Relaxed structures from a DFT study of Cl2 adsorbed on TiN(111), with a full layer of NH in the places of the next N

They can include metastable forms and reference structures, such as a clean host or a free molecule. Learned potentials proposed many of the starting structures, and made any amorphous part.

A slab (Cl2H12N48O12Ti48), relaxed in r2SCAN+rVV10 with the first 48 atoms held:
122
Lattice="10.3475 0 0 -5.1737 8.9612 0 0 0 27" pbc="T T F"
O 1.725 0 5
O 6.898 0 5
O -0.862 1.494 5
O 4.311 1.494 5
O 1.725 2.987 5
O 6.898 2.987 5
O -0.862 4.481 5
O 4.311 4.481 5
O -3.449 5.974 5
O 1.725 5.974 5
O -0.862 7.468 5
O 4.311 7.468 5
Ti 3.449 0 5.95
Ti 8.623 0 5.95
Ti 0.862 1.494 5.95
Ti 6.036 1.494 5.95
Ti -1.725 2.987 5.95
Ti 3.449 2.987 5.95
Ti 0.862 4.481 5.95
Ti 6.036 4.481 5.95
Ti -1.725 5.974 5.95
Ti 3.449 5.974 5.95
Ti -4.311 7.468 5.95
Ti 0.862 7.468 5.95
N 0 0 7.17
N 5.174 0 7.17
N 2.587 1.494 7.17
N 7.761 1.494 7.17
N 0 2.987 7.17
N 5.174 2.987 7.17
N -2.587 4.481 7.17
N 2.587 4.481 7.17
N 0 5.974 7.17
N 5.174 5.974 7.17
N -2.587 7.468 7.17
N 2.587 7.468 7.17
Ti 1.725 0 8.389
Ti 6.898 0 8.389
Ti -0.862 1.494 8.389
Ti 4.311 1.494 8.389
Ti 1.725 2.987 8.389
Ti 6.898 2.987 8.389
Ti -0.862 4.481 8.389
Ti 4.311 4.481 8.389
Ti -3.449 5.974 8.389
Ti 1.725 5.974 8.389
Ti -0.862 7.468 8.389
Ti 4.311 7.468 8.389
N 8.622 0.004 9.605
N 0.863 1.494 9.607
N 6.036 1.498 9.61
N -1.726 2.99 9.611
N 3.453 2.99 9.61
N 0.866 4.482 9.605
N 6.036 4.481 9.614
N -1.726 5.973 9.611
N 3.452 5.975 9.611
N -4.311 7.466 9.611
N 0.863 7.469 9.607
N -1.725 8.96 9.605
Ti 5.165 0.006 10.813
Ti 10.339 0 10.813
Ti 2.596 1.489 10.813
Ti 7.762 1.498 10.827
Ti 0.005 3.002 10.814
Ti 5.176 2.992 10.838
Ti -2.588 4.483 10.836
Ti 2.59 4.484 10.827
Ti 0.004 5.967 10.813
Ti 5.177 5.974 10.836
Ti -2.586 7.47 10.829
Ti 2.597 7.479 10.814
N 6.906 0.006 12.032
N 9.479 1.491 12.033
N 1.726 2.997 12.032
N 1.726 5.968 12.033
N -0.868 7.473 12.033
N -3.442 8.958 12.033
N 4.311 1.493 12.057
N 6.901 2.985 12.059
N -0.858 4.482 12.056
N 4.308 4.482 12.059
N -3.446 5.98 12.06
N 4.311 7.472 12.056
Ti 0.867 1.501 13.229
Ti 0.866 7.476 13.229
Ti 3.471 0.037 13.347
Ti 6.044 1.488 13.315
Ti -1.711 2.984 13.316
Ti 3.441 2.992 13.315
Ti 0.831 4.488 13.349
Ti 6.04 4.488 13.315
Ti -1.711 5.991 13.317
Ti 3.439 5.984 13.316
Ti -4.303 7.488 13.317
Ti 3.471 8.938 13.349
N 0.012 0.009 14.323
N 2.576 1.502 14.324
N 0.002 2.976 14.323
N 0.002 5.989 14.323
N 2.576 7.464 14.323
N 0.013 8.956 14.324
N 7.768 1.485 14.362
N 5.177 2.992 14.35
N -2.588 4.483 14.35
N 2.576 4.483 14.362
N 5.177 5.974 14.35
N -2.579 7.481 14.363
H 0.159 0.272 15.334
H 2.275 1.497 15.332
H 0.151 2.712 15.331
H 0.156 6.248 15.334
H 2.273 7.461 15.331
H 0.158 8.693 15.332
H 7.801 1.422 15.38
H 5.138 2.926 15.364
H -2.518 4.477 15.365
H 2.505 4.481 15.38
H 5.136 6.032 15.365
H -2.548 7.534 15.38
Cl 0.847 1.485 16.875
Cl 0.862 7.448 16.874

A slab (Cl2H12N48O12Ti48), relaxed in rev-vdW-DF2 with the first 48 atoms held:
122
Lattice="10.362 0 0 -5.181 8.9737 0 0 0 27.0378" pbc="T T F"
O 1.727 0 5.007
O 6.908 0 5.007
O -0.863 1.496 5.007
O 4.317 1.496 5.007
O 1.727 2.991 5.007
O 6.908 2.991 5.007
O -0.863 4.487 5.007
O 4.317 4.487 5.007
O -3.454 5.982 5.007
O 1.727 5.982 5.007
O -0.863 7.479 5.007
O 4.317 7.479 5.007
Ti 3.454 0 5.958
Ti 8.635 0 5.958
Ti 0.863 1.496 5.958
Ti 6.045 1.496 5.958
Ti -1.727 2.991 5.958
Ti 3.454 2.991 5.958
Ti 0.863 4.487 5.958
Ti 6.045 4.487 5.958
Ti -1.727 5.982 5.958
Ti 3.454 5.982 5.958
Ti -4.317 7.479 5.958
Ti 0.863 7.479 5.958
N 0 0 7.18
N 5.181 0 7.18
N 2.591 1.496 7.18
N 7.772 1.496 7.18
N 0 2.991 7.18
N 5.181 2.991 7.18
N -2.591 4.487 7.18
N 2.591 4.487 7.18
N 0 5.982 7.18
N 5.181 5.982 7.18
N -2.591 7.479 7.18
N 2.591 7.479 7.18
Ti 1.727 0 8.401
Ti 6.908 0 8.401
Ti -0.863 1.496 8.401
Ti 4.317 1.496 8.401
Ti 1.727 2.991 8.401
Ti 6.908 2.991 8.401
Ti -0.863 4.487 8.401
Ti 4.317 4.487 8.401
Ti -3.454 5.982 8.401
Ti 1.727 5.982 8.401
Ti -0.863 7.479 8.401
Ti 4.317 7.479 8.401
N 3.455 0.006 9.625
N 8.636 0.002 9.624
N 0.868 1.499 9.625
N 6.04 1.5 9.624
N 3.454 2.994 9.623
N 8.622 2.992 9.612
N 0.869 4.485 9.623
N 6.04 4.484 9.625
N -1.727 5.983 9.624
N 3.455 5.977 9.623
N -4.309 7.492 9.612
N 0.87 7.467 9.61
Ti 0.014 0.004 10.849
Ti 7.761 1.507 10.845
Ti -0.042 2.992 10.815
Ti 7.764 4.478 10.849
Ti 0.014 5.982 10.844
Ti 5.206 6.024 10.816
Ti -2.591 7.494 10.843
Ti 2.587 7.467 10.842
Ti 0.023 8.938 10.814
Ti 2.617 1.539 10.89
Ti 5.137 2.993 10.887
Ti 2.613 4.453 10.886
N 4.341 1.46 12.03
N 1.695 2.997 12.034
N 4.33 4.517 12.036
N 1.735 0.011 12.065
N 6.905 0.002 12.06
N -0.856 1.506 12.061
N 6.897 2.991 12.066
N -0.864 4.484 12.062
N 1.732 5.978 12.059
N 6.898 5.983 12.061
N -0.86 7.484 12.059
N 4.323 7.479 12.061
Ti 0.876 4.459 13.246
Ti 3.48 5.963 13.247
Ti 8.641 0.012 13.293
Ti 3.477 0.056 13.269
Ti 5.991 1.511 13.268
Ti 0.916 1.552 13.268
Ti 8.628 2.998 13.344
Ti 5.977 4.473 13.266
Ti -1.731 5.984 13.293
Ti -4.311 7.491 13.347
Ti 0.873 7.472 13.323
N 0.008 0.018 14.36
N 7.766 1.495 14.364
N -0.007 2.997 14.357
N 7.755 4.492 14.361
N -0.005 5.983 14.357
N 5.183 5.995 14.356
N -2.585 7.485 14.364
N 2.597 7.485 14.358
N 0.007 8.965 14.364
N 2.603 1.462 14.493
N 5.21 2.966 14.498
N 2.526 4.606 14.545
H 2.236 0.948 15.31
H 5.838 3.024 15.315
Ti 3.388 3.114 15.343
H 5.17 0.013 15.388
H -0.03 0.089 15.383
H 7.75 1.428 15.387
H 0.147 2.959 15.376
H 7.703 4.555 15.384
H 2.208 5.149 15.365
H 5.132 5.838 15.375
H -0.059 5.907 15.378
H -2.528 7.458 15.387
H 2.68 7.488 15.379
Cl 1.862 2.591 17.105
Cl 4.599 4.191 17.102

A slab (Cl2H12N48O12Ti48), relaxed in vdW-DF2 with the first 48 atoms held:
122
Lattice="10.6041 0 0 -5.3021 9.1834 0 0 0 27.6696" pbc="T T F"
O 1.768 0 5.124
O 7.069 0 5.124
O -0.883 1.531 5.124
O 4.418 1.531 5.124
O 1.768 3.061 5.124
O 7.069 3.061 5.124
O -0.883 4.592 5.124
O 4.418 4.592 5.124
O -3.535 6.122 5.124
O 1.768 6.122 5.124
O -0.883 7.653 5.124
O 4.418 7.653 5.124
Ti 3.534 0 6.098
Ti 8.837 0 6.098
Ti 0.883 1.531 6.098
Ti 6.186 1.531 6.098
Ti -1.768 3.061 6.098
Ti 3.534 3.061 6.098
Ti 0.883 4.592 6.098
Ti 6.186 4.592 6.098
Ti -1.768 6.122 6.098
Ti 3.534 6.122 6.098
Ti -4.418 7.653 6.098
Ti 0.883 7.653 6.098
N 0 0 7.348
N 5.302 0 7.348
N 2.651 1.531 7.348
N 7.953 1.531 7.348
N 0 3.061 7.348
N 5.302 3.061 7.348
N -2.651 4.592 7.348
N 2.651 4.592 7.348
N 0 6.122 7.348
N 5.302 6.122 7.348
N -2.651 7.653 7.348
N 2.651 7.653 7.348
Ti 1.768 0 8.597
Ti 7.069 0 8.597
Ti -0.883 1.531 8.597
Ti 4.418 1.531 8.597
Ti 1.768 3.061 8.597
Ti 7.069 3.061 8.597
Ti -0.883 4.592 8.597
Ti 4.418 4.592 8.597
Ti -3.535 6.122 8.597
Ti 1.768 6.122 8.597
Ti -0.883 7.653 8.597
Ti 4.418 7.653 8.597
N 3.537 0.006 9.848
N 8.837 0.001 9.849
N 0.887 1.534 9.848
N 6.181 1.534 9.847
N 3.534 3.063 9.845
N 8.822 3.061 9.835
N 0.888 4.588 9.846
N 6.181 4.59 9.848
N -1.768 6.122 9.849
N 3.537 6.116 9.847
N 0.891 7.641 9.832
N -4.409 7.668 9.835
Ti 0.019 0.004 11.103
Ti 7.936 1.545 11.097
Ti -0.057 3.059 11.065
Ti 7.941 4.578 11.102
Ti 0.022 6.119 11.096
Ti 5.335 6.175 11.066
Ti 2.645 7.632 11.093
Ti -2.652 7.676 11.095
Ti 0.029 9.135 11.062
Ti 2.684 1.587 11.157
Ti 5.243 3.063 11.154
Ti 2.682 4.543 11.156
N 1.777 0.013 12.345
N -0.882 1.541 12.337
N 4.449 1.479 12.301
N 1.719 3.066 12.307
N 7.055 3.06 12.346
N -0.886 4.588 12.34
N 4.44 4.636 12.307
N 1.772 6.116 12.339
N 7.061 6.126 12.336
N -0.878 7.655 12.334
N 4.424 7.654 12.338
N 1.765 9.18 12.335
Ti 8.842 0.012 13.605
Ti 3.555 0.075 13.579
Ti 0.95 1.594 13.576
Ti 6.116 1.556 13.578
Ti 0.904 4.558 13.552
Ti 6.104 4.569 13.575
Ti -1.772 6.124 13.605
Ti 3.56 6.093 13.552
Ti 8.829 3.066 13.68
Ti 0.891 7.65 13.657
Ti -4.412 7.665 13.684
N 0.008 0.015 14.672
N 7.948 1.53 14.675
N -0.01 3.065 14.67
N 7.938 4.595 14.672
N -0.007 6.125 14.669
N 5.305 6.135 14.67
N -2.647 7.658 14.676
N 2.655 7.661 14.669
N 0.006 9.173 14.678
N 2.671 1.502 14.824
N 5.32 3.031 14.827
N 2.593 4.697 14.881
H 2.316 0.989 15.637
H 5.942 3.081 15.64
H 5.289 0.019 15.698
H -0.028 0.092 15.689
H 7.921 1.461 15.693
H 0.108 3.04 15.686
Ti 3.464 3.189 15.723
H 7.883 4.661 15.689
H 2.275 5.244 15.691
H 5.264 6.017 15.686
H -0.051 6.051 15.686
H -2.577 7.642 15.694
H 2.737 7.66 15.687
Cl 1.914 2.641 17.498
Cl 4.711 4.265 17.498

A slab (Cl2H12N48O12Ti48), relaxed in RPBE with the first 48 atoms held:
122
Lattice="10.4686 0 0 -5.2343 9.066 0 0 0 27.3159" pbc="T T F"
O 1.745 0 5.059
O 6.979 0 5.059
O -0.872 1.512 5.059
O 4.361 1.512 5.059
O 1.745 3.022 5.059
O 6.979 3.022 5.059
O -0.872 4.533 5.059
O 4.361 4.533 5.059
O -3.489 6.044 5.059
O 1.745 6.044 5.059
O -0.872 7.555 5.059
O 4.361 7.555 5.059
Ti 3.489 0 6.02
Ti 8.724 0 6.02
Ti 0.872 1.512 6.02
Ti 6.107 1.512 6.02
Ti -1.745 3.022 6.02
Ti 3.489 3.022 6.02
Ti 0.872 4.533 6.02
Ti 6.107 4.533 6.02
Ti -1.745 6.044 6.02
Ti 3.489 6.044 6.02
Ti -4.361 7.555 6.02
Ti 0.872 7.555 6.02
N 0 0 7.254
N 5.234 0 7.254
N 2.617 1.512 7.254
N 7.852 1.512 7.254
N 0 3.022 7.254
N 5.234 3.022 7.254
N -2.617 4.533 7.254
N 2.617 4.533 7.254
N 0 6.044 7.254
N 5.234 6.044 7.254
N -2.617 7.555 7.254
N 2.617 7.555 7.254
Ti 1.745 0 8.487
Ti 6.979 0 8.487
Ti -0.872 1.512 8.487
Ti 4.361 1.512 8.487
Ti 1.745 3.022 8.487
Ti 6.979 3.022 8.487
Ti -0.872 4.533 8.487
Ti 4.361 4.533 8.487
Ti -3.489 6.044 8.487
Ti 1.745 6.044 8.487
Ti -0.872 7.555 8.487
Ti 4.361 7.555 8.487
N 3.491 0.006 9.723
N 8.725 0.002 9.723
N 0.876 1.514 9.724
N 6.102 1.515 9.723
N 3.49 3.025 9.723
N 8.71 3.023 9.711
N 0.878 4.53 9.722
N 6.102 4.531 9.724
N -1.745 6.045 9.723
N 3.492 6.039 9.722
N 0.88 7.544 9.708
N -4.353 7.57 9.71
Ti -0.045 3.022 10.926
Ti 5.261 6.088 10.928
Ti 0.024 9.028 10.924
Ti 0.016 0.005 10.962
Ti 7.839 1.523 10.957
Ti 2.646 1.558 11.006
Ti 5.187 3.025 11.004
Ti 2.642 4.496 11.004
Ti 7.842 4.523 10.961
Ti 0.018 6.042 10.957
Ti 2.613 7.54 10.954
Ti -2.617 7.574 10.955
N 1.755 0.014 12.19
N 6.976 0.002 12.181
N -0.866 1.522 12.183
N 4.388 1.472 12.152
N 1.709 3.028 12.158
N 6.965 3.022 12.19
N -0.871 4.531 12.186
N 4.378 4.568 12.159
N 1.751 6.037 12.185
N 6.97 6.045 12.183
N -0.869 7.561 12.18
N 4.367 7.555 12.184
Ti 8.73 0.013 13.43
Ti 3.512 0.063 13.408
Ti 6.049 1.531 13.407
Ti 0.93 1.571 13.406
Ti 0.887 4.504 13.385
Ti 6.037 4.519 13.403
Ti -1.748 6.047 13.429
Ti 3.516 6.023 13.385
Ti 8.716 3.029 13.484
Ti -4.354 7.569 13.489
Ti 0.882 7.551 13.463
N 0.007 0.015 14.498
N 7.849 1.511 14.503
N -0.008 3.027 14.496
N 7.839 4.538 14.498
N -0.007 6.048 14.496
N 5.239 6.059 14.495
N -2.612 7.56 14.503
N 2.622 7.565 14.496
N 0.007 9.057 14.504
N 2.636 1.484 14.647
N 5.257 2.995 14.655
N 2.558 4.642 14.712
H 5.224 0.012 15.524
H -0.03 0.081 15.518
H 2.274 0.973 15.463
H 7.832 1.446 15.522
H 0.123 2.994 15.513
Ti 3.427 3.146 15.535
H 5.883 3.052 15.469
H 7.791 4.598 15.518
H 2.238 5.193 15.521
H 5.192 5.918 15.511
H -0.058 5.982 15.515
H -2.556 7.537 15.523
H 2.698 7.571 15.515
Cl 1.93 2.562 17.333
Cl 4.665 4.208 17.319
